Relaxed structures from a DFT study of Al on Zr's site paired with one Zr vacancy in ZrAl (Cmcm)

They can include metastable forms and reference structures, such as a clean host or a free molecule. Learned potentials proposed many of the starting structures, and made any amorphous part.

A periodic cell (Al49Zr46), relaxed in r2SCAN:
95
Lattice="-10.1082 0 8.5506 -10.1082 0 -8.5506 0 -10.9038 8.5506" pbc="T T T"
Zr -10.055 -1.832 -5.359
Al -10.099 -6.232 -3.207
Zr -11.766 -3.726 -3.185
Zr -8.429 -3.689 -3.182
Al -15.161 -0.757 -3.2
Al -11.737 -0.809 -3.2
Al -5.261 -0.789 -3.162
Al -8.234 -0.782 -3.131
Zr -11.778 -7.197 -1.071
Zr -8.434 -7.215 -1.072
Al -6.754 -4.772 -1.062
Al -13.497 -4.69 -1.071
Al -10.085 -4.677 -1.06
Al -6.697 -2.096 -1.055
Zr -16.841 -1.729 -1.07
Zr -13.48 -1.73 -1.101
Zr -3.455 -1.731 -1.084
Zr -9.988 -1.741 -1.005
Zr -10.118 -9.15 0.955
Zr -11.78 -3.706 1.04
Al -18.583 -0.757 1.044
Al -5.217 -0.788 1.039
Al -8.191 -0.724 0.986
Al -13.487 -6.251 1.061
Al -6.756 -6.256 1.085
Al -10.1 -6.227 1.08
Zr -15.166 -3.695 1.068
Zr -8.413 -3.681 1.058
Zr -5.059 -3.724 1.064
Al -15.126 -0.759 1.054
Al -11.815 -0.785 1.051
Al -1.643 -0.788 1.056
Zr -16.886 -1.682 3.104
Zr -10.045 -1.721 3.127
Al -11.589 -10.123 3.241
Zr -15.16 -7.195 3.216
Zr -11.787 -7.203 3.223
Zr -8.452 -7.218 3.237
Zr -5.07 -7.2 3.22
Al -13.47 -4.67 3.198
Al -10.121 -4.661 3.197
Al -6.75 -4.681 3.198
Al -3.357 -4.655 3.214
Al -16.86 -4.64 3.217
Zr -3.364 -1.678 3.185
Al -8.633 -10.128 3.252
Zr -6.747 -1.755 3.294
Zr -13.52 -1.724 3.262
Zr -16.873 -9.16 5.324
Zr -13.416 -9.177 5.309
Zr -3.386 -9.206 5.316
Zr -6.809 -9.113 5.283
Al -16.869 -6.224 5.327
Al -13.474 -6.229 5.345
Al -10.114 -6.153 5.346
Al -6.77 -6.215 5.34
Al -3.363 -6.238 5.346
Zr -8.425 -3.702 5.342
Zr -5.058 -3.71 5.34
Al -11.745 -0.791 5.332
Al -8.454 -0.772 5.347
Zr -15.175 -3.714 5.362
Zr -11.809 -3.704 5.354
Al -10.135 -8.907 5.453
Al -1.732 -10.152 7.464
Al -18.496 -10.139 7.469
Al -15.181 -10.101 7.476
Al -11.802 -10.127 7.458
Al -5.021 -10.072 7.489
Zr -15.169 -7.187 7.474
Zr -11.778 -7.205 7.474
Zr -8.412 -7.191 7.479
Zr -5.115 -7.196 7.469
Al -13.479 -4.679 7.485
Al -10.101 -4.684 7.489
Al -6.746 -4.666 7.48
Zr -10.095 -1.75 7.481
Zr -10.057 -9.215 9.593
Zr -13.455 -9.147 9.607
Al -10.099 -6.258 9.604
Al -13.487 -6.226 9.626
Al -6.742 -6.191 9.631
Zr -11.793 -3.718 9.611
Zr -8.431 -3.708 9.613
Zr -16.899 -9.202 9.683
Zr -3.349 -9.224 9.684
Zr -6.739 -9.073 9.679
Al -11.758 -10.138 11.738
Zr -8.429 -7.213 11.747
Al -15.158 -10.129 11.755
Al -8.423 -10.143 11.751
Al -5.092 -10.134 11.773
Zr -11.785 -7.205 11.752
Al -10.106 -4.71 11.753
Zr -10.107 -9.166 13.916
